Relaxed crystal structures

ZnCoO2 (Pmn21), relaxed in r2SCAN+U:
{"group": "Pmn2_1", "cell": {"a": 3.242, "b": 5.636, "c": 5.208}, "sites": [["Co", "2a", 0, 0.0827, 0], ["Zn", "2a", 0, 0.4176, 0.5012], ["O", "2a", 0, 0.0859, 0.3835], ["O", "2a", 0, 0.418, 0.881]]}

Zn2CoMnO4 (P3m1), relaxed in r2SCAN+U:
{"group": "P3m1", "cell": {"a": 3.262, "c": 10.601}, "sites": [["Co", "1b", "1/3", "2/3", 0], ["O", "1b", "1/3", "2/3", 0.1871], ["Mn", "1c", "2/3", "1/3", 0.2565], ["O", "1c", "2/3", "1/3", 0.4524], ["Zn", "1b", "1/3", "2/3", 0.511], ["O", "1b", "1/3", "2/3", 0.6973], ["Zn", "1c", "2/3", "1/3", 0.7551], ["O", "1c", "2/3", "1/3", 0.941]]}

Zn2CoMnO4 (Pc), relaxed in r2SCAN+U:
{"group": "Pc", "cell": {"a": 5.291, "b": 6.542, "c": 5.646, "beta": 89.93}, "sites": [["Mn", "2a", 0, 0.1306, 0], ["Co", "2a", 0.0003, 0.6227, -0.0026], ["Zn", "2a", 0.5015, 0.1265, 0.3345], ["Zn", "2a", 0.5002, 0.6225, 0.3299], ["O", "2a", 0.3922, 0.1263, -0.0013], ["O", "2a", 0.3798, 0.6247, -0.0018], ["O", "2a", 0.8745, 0.1289, 0.3387], ["O", "2a", 0.8736, 0.6183, 0.3256]]}

Zn2CoMnO4 (Pm), relaxed in r2SCAN+U:
{"group": "Pm", "cell": {"a": 5.704, "b": 3.257, "c": 5.267, "beta": 89.85}, "sites": [["Co", "1a", 0.0833, 0, 0], ["Mn", "1b", 0.9127, 0.5, 0.5003], ["Zn", "1a", 0.4152, 0, 0.499], ["Zn", "1b", 0.5771, 0.5, -0.0011], ["O", "1a", 0.0916, 0, 0.3768], ["O", "1b", 0.9104, 0.5, 0.8925], ["O", "1a", 0.4156, 0, 0.8758], ["O", "1b", 0.5722, 0.5, 0.3746]]}

CoAlCrO4 (Imma), relaxed in r2SCAN+U:
{"group": "Imma", "cell": {"a": 5.756, "b": 5.873, "c": 8.24}, "sites": [["Cr", "4a", 0, 0, 0], ["Al", "4d", 0.25, 0.25, 0.75], ["Co", "4e", 0, 0.25, 0.3731], ["O", "8h", 0, -0.0328, 0.2412], ["O", "8i", 0.2302, 0.25, -0.0191]]}

CoMnAlO4 (Imma), relaxed in r2SCAN+U:
{"group": "Imma", "cell": {"a": 5.682, "b": 5.751, "c": 8.685}, "sites": [["Mn", "4a", 0, 0, 0], ["Al", "4d", 0.25, 0.25, 0.75], ["Co", "4e", 0, 0.25, 0.3765], ["O", "8h", 0, -0.0317, 0.2499], ["O", "8i", 0.2282, 0.25, -0.0235]]}

Zn2CoMnO4 (Pm), relaxed in r2SCAN+U:
{"group": "Pm", "cell": {"a": 5.64, "b": 3.28, "c": 5.29, "beta": 90}, "sites": [["Co", "1a", 0.0833, 0, 0], ["Mn", "1b", 0.5856, 0.5, 0.0035], ["Zn", "1a", 0.4132, 0, 0.5028], ["Zn", "1b", 0.9198, 0.5, 0.5017], ["O", "1a", 0.0812, 0, 0.3808], ["O", "1b", 0.5825, 0.5, 0.3943], ["O", "1a", 0.4091, 0, 0.8753], ["O", "1b", 0.9235, 0.5, 0.8756]]}

ZnCo2MnO4 (Pm), relaxed in r2SCAN+U:
{"group": "Pm", "cell": {"a": 5.647, "b": 3.285, "c": 5.285, "beta": 89.89}, "sites": [["Co", "1a", 0.0833, 0, 0], ["Mn", "1b", 0.5853, 0.5, 0.0071], ["Co", "1a", 0.4154, 0, 0.5045], ["Zn", "1b", 0.9219, 0.5, 0.5021], ["O", "1a", 0.0812, 0, 0.3813], ["O", "1b", 0.5866, 0.5, 0.3932], ["O", "1a", 0.4106, 0, 0.8777], ["O", "1b", 0.9235, 0.5, 0.8769]]}

MgCo2MnO4 (Pm), relaxed in r2SCAN+U:
{"group": "Pm", "cell": {"a": 5.671, "b": 3.297, "c": 5.249, "beta": 89.64}, "sites": [["Co", "1a", 0.0833, 0, 0], ["Mn", "1b", 0.5847, 0.5, 0.004], ["Co", "1a", 0.4168, 0, 0.4996], ["Mg", "1b", 0.9246, 0.5, 0.4985], ["O", "1a", 0.0824, 0, 0.3836], ["O", "1b", 0.5907, 0.5, 0.3931], ["O", "1a", 0.4103, 0, 0.8766], ["O", "1b", 0.9239, 0.5, 0.8756]]}

Zn3Co2MnO6 (Pm), relaxed in r2SCAN+U:
{"group": "Pm", "cell": {"a": 5.592, "b": 3.252, "c": 7.964, "beta": 89.57}, "sites": [["Co", "1a", 0, 0, 0], ["Mn", "1b", 0.4992, 0.5, 0.0053], ["Co", "1a", 0.3372, 0, 0.3386], ["Zn", "1b", 0.842, 0.5, 0.3354], ["Zn", "1a", 0.6721, 0, 0.6644], ["Zn", "1b", 0.1694, 0.5, 0.6677], ["O", "1a", 0.0035, 0, 0.2517], ["O", "1b", 0.5072, 0.5, 0.26], ["O", "1a", 0.3362, 0, 0.5878], ["O", "1b", 0.8381, 0.5, 0.5831], ["O", "1a", 0.6744, 0, 0.9113], ["O", "1b", 0.1629, 0.5, 0.9145]]}

ZnCo2MnO4 (Amm2), relaxed in r2SCAN+U:
{"group": "Amm2", "cell": {"a": 3.249, "b": 7.907, "c": 8.003}, "sites": [["Mn", "2a", 0, 0, 0.184], ["Zn", "2a", 0, 0, 0.8213], ["Co", "4e", 0.5, 0.1795, 0.5052], ["O", "4d", 0, 0.1822, -0.003], ["O", "2b", 0.5, 0, 0.3307], ["O", "2b", 0.5, 0, 0.6867]]}

Zn2Co2FeO5 (C2), relaxed in r2SCAN+U:
{"group": "C2", "cell": {"a": 16.553, "b": 4.513, "c": 3.248, "beta": 99.59}, "sites": [["Zn", "4c", 0.2015, 0, 0.208], ["Co", "4c", 0.0997, 0.5042, 0.6178], ["Fe", "2a", 0, 0.0173, 0], ["O", "2b", 0, 0.7493, 0.5], ["O", "4c", 0.1029, 0.2504, 0.1215], ["O", "4c", 0.2001, 0.7529, 0.707]]}

ZnCo2MnO4 (Pmc21), relaxed in r2SCAN+U:
{"group": "Pmc2_1", "cell": {"a": 3.277, "b": 5.627, "c": 10.601}, "sites": [["Co", "2b", 0.5, 0.5032, 0], ["Mn", "2a", 0, 0.0068, 0.0046], ["Co", "2b", 0.5, 0.1641, 0.2526], ["Zn", "2a", 0, 0.658, 0.2508], ["O", "2a", 0, -0.0059, 0.1964], ["O", "2b", 0.5, 0.499, 0.1897], ["O", "2b", 0.5, 0.1682, 0.4384], ["O", "2a", 0, 0.6561, 0.437]]}
